Relaxed structures: Al3Sc(111) on V-ended V2AlC(0001) (211 MAX structure)

The metal film is strained to fit the substrate, and the learned potential PET-MAD placed it. DFT then relaxed the substrate's upper half and the film's two nearest planes, with the rest of the film rigid.

The substrate's slab alone (26 Al, 26 C and 52 V atoms), relaxed in r2SCAN+rVV10:
104
Lattice="-7.1999 -7.4824 0 2.88 -9.9765 0 0 0 31.3882" pbc="T T F"
Al -4.319 -15.797 5.5
Al -2.879 -13.303 5.5
Al -4.319 -10.809 5.5
Al -1.439 -10.809 5.5
Al 1.441 -10.809 5.5
Al -5.759 -8.315 5.5
Al -2.879 -8.315 5.5
Al 0.001 -8.315 5.5
Al -4.319 -5.821 5.5
Al -1.439 -5.821 5.5
Al 1.441 -5.821 5.5
Al -2.879 -3.327 5.5
Al 0.001 -3.327 5.5
V -4.32 -14.133 7.651
V -1.44 -14.133 7.651
V -5.76 -11.639 7.651
V -2.88 -11.639 7.651
V 0 -11.639 7.651
V -4.32 -9.145 7.651
V -1.44 -9.145 7.651
V 1.44 -9.145 7.651
V -5.76 -6.651 7.651
V -2.88 -6.651 7.651
V 0 -6.651 7.651
V -1.44 -4.157 7.651
V 0 -1.663 7.651
C -2.88 -14.965 8.779
C -4.32 -12.471 8.779
C -1.44 -12.471 8.779
C -5.76 -9.977 8.779
C -2.88 -9.977 8.779
C 0 -9.977 8.779
C -4.32 -7.482 8.779
C -1.44 -7.482 8.779
C 1.44 -7.482 8.779
C -2.88 -4.988 8.779
C 0 -4.988 8.779
C -1.44 -2.494 8.779
C 0 0 8.779
V -4.32 -15.796 9.905
V -2.88 -13.302 9.905
V -4.32 -10.808 9.905
V -1.44 -10.808 9.905
V 1.44 -10.808 9.905
V -5.76 -8.314 9.905
V -2.88 -8.314 9.905
V 0 -8.314 9.905
V -4.32 -5.82 9.905
V -1.44 -5.82 9.905
V 1.44 -5.82 9.905
V -2.88 -3.326 9.905
V 0 -3.326 9.905
Al -4.32 -14.133 12.056
Al -1.44 -14.133 12.056
Al -5.76 -11.639 12.056
Al -2.88 -11.639 12.056
Al 0 -11.639 12.056
Al -4.32 -9.145 12.056
Al -1.44 -9.145 12.056
Al 1.44 -9.145 12.056
Al -5.76 -6.651 12.056
Al -2.88 -6.651 12.056
Al 0 -6.651 12.056
Al -1.44 -4.157 12.056
Al 0 -1.663 12.056
V -4.322 -15.798 14.214
V -2.882 -13.304 14.214
V -4.322 -10.809 14.214
V -1.442 -10.809 14.214
V 1.438 -10.809 14.214
V -5.762 -8.315 14.214
V -2.882 -8.315 14.214
V -0.002 -8.315 14.214
V -4.322 -5.821 14.214
V -1.442 -5.821 14.214
V 1.438 -5.821 14.214
V -2.882 -3.327 14.214
V -0.002 -3.327 14.214
C -2.882 -14.967 15.363
C -4.322 -12.473 15.363
C -1.442 -12.473 15.363
C -5.762 -9.979 15.363
C -2.882 -9.979 15.363
C -0.002 -9.979 15.363
C -4.322 -7.484 15.363
C -1.442 -7.484 15.363
C 1.438 -7.484 15.363
C -2.882 -4.99 15.363
C -0.002 -4.99 15.363
C -1.442 -2.496 15.363
C -0.002 -0.002 15.363
V -4.322 -14.136 16.409
V -1.442 -14.136 16.409
V -5.762 -11.642 16.409
V -2.882 -11.642 16.409
V -0.002 -11.642 16.409
V -4.322 -9.148 16.409
V -1.442 -9.148 16.409
V 1.438 -9.148 16.409
V -5.762 -6.653 16.409
V -2.882 -6.653 16.409
V -0.002 -6.653 16.409
V -1.442 -4.159 16.409
V -0.002 -1.665 16.409

The strained film alone (36 Al and 12 Sc atoms), relaxed in r2SCAN+rVV10:
48
Lattice="-7.1999 -7.4824 0 2.88 -9.9765 0 0 0 31.3882" pbc="T T F"
Al -4.268 -15.978 18.677
Al -3.522 -12.958 18.676
Al -0.751 -12.158 18.676
Al -2.828 -10.158 18.677
Al -5.071 -8.001 18.676
Al -2.082 -7.139 18.676
Al 0.689 -6.338 18.676
Al -1.388 -4.338 18.677
Al -0.642 -1.319 18.676
Sc -5.726 -10.927 18.786
Sc 0.034 -9.264 18.786
Sc -4.286 -5.108 18.786
Sc -4.766 -14.252 21.077
Al -1.899 -13.376 21.061
Al -4.001 -11.354 21.061
Al -1.199 -10.545 21.061
Al 1.759 -9.691 21.061
Al -6.219 -9.219 21.061
Sc -3.326 -8.433 21.077
Al -0.459 -7.557 21.061
Al -5.519 -6.389 21.061
Al -2.561 -5.534 21.061
Al 0.241 -4.726 21.061
Sc -1.886 -2.613 21.077
Al -3.086 -14.668 23.416
Al -5.246 -12.589 23.416
Sc -2.366 -11.758 23.416
Al 0.514 -10.927 23.416
Al -4.526 -9.679 23.416
Al -1.646 -8.848 23.416
Al 1.234 -8.017 23.416
Sc -6.686 -7.601 23.416
Al -3.806 -6.77 23.416
Sc -0.926 -5.938 23.416
Al -3.086 -3.86 23.416
Al -0.206 -3.028 23.416
Al -4.286 -15.915 25.771
Al -3.566 -13.005 25.771
Al -0.686 -12.174 25.771
Sc -5.726 -10.927 25.771
Al -2.846 -10.095 25.771
Sc 0.034 -9.264 25.771
Al -5.006 -8.017 25.771
Al -2.126 -7.185 25.771
Al 0.754 -6.354 25.771
Sc -4.286 -5.107 25.771
Al -1.406 -4.275 25.771
Al -0.686 -1.366 25.771
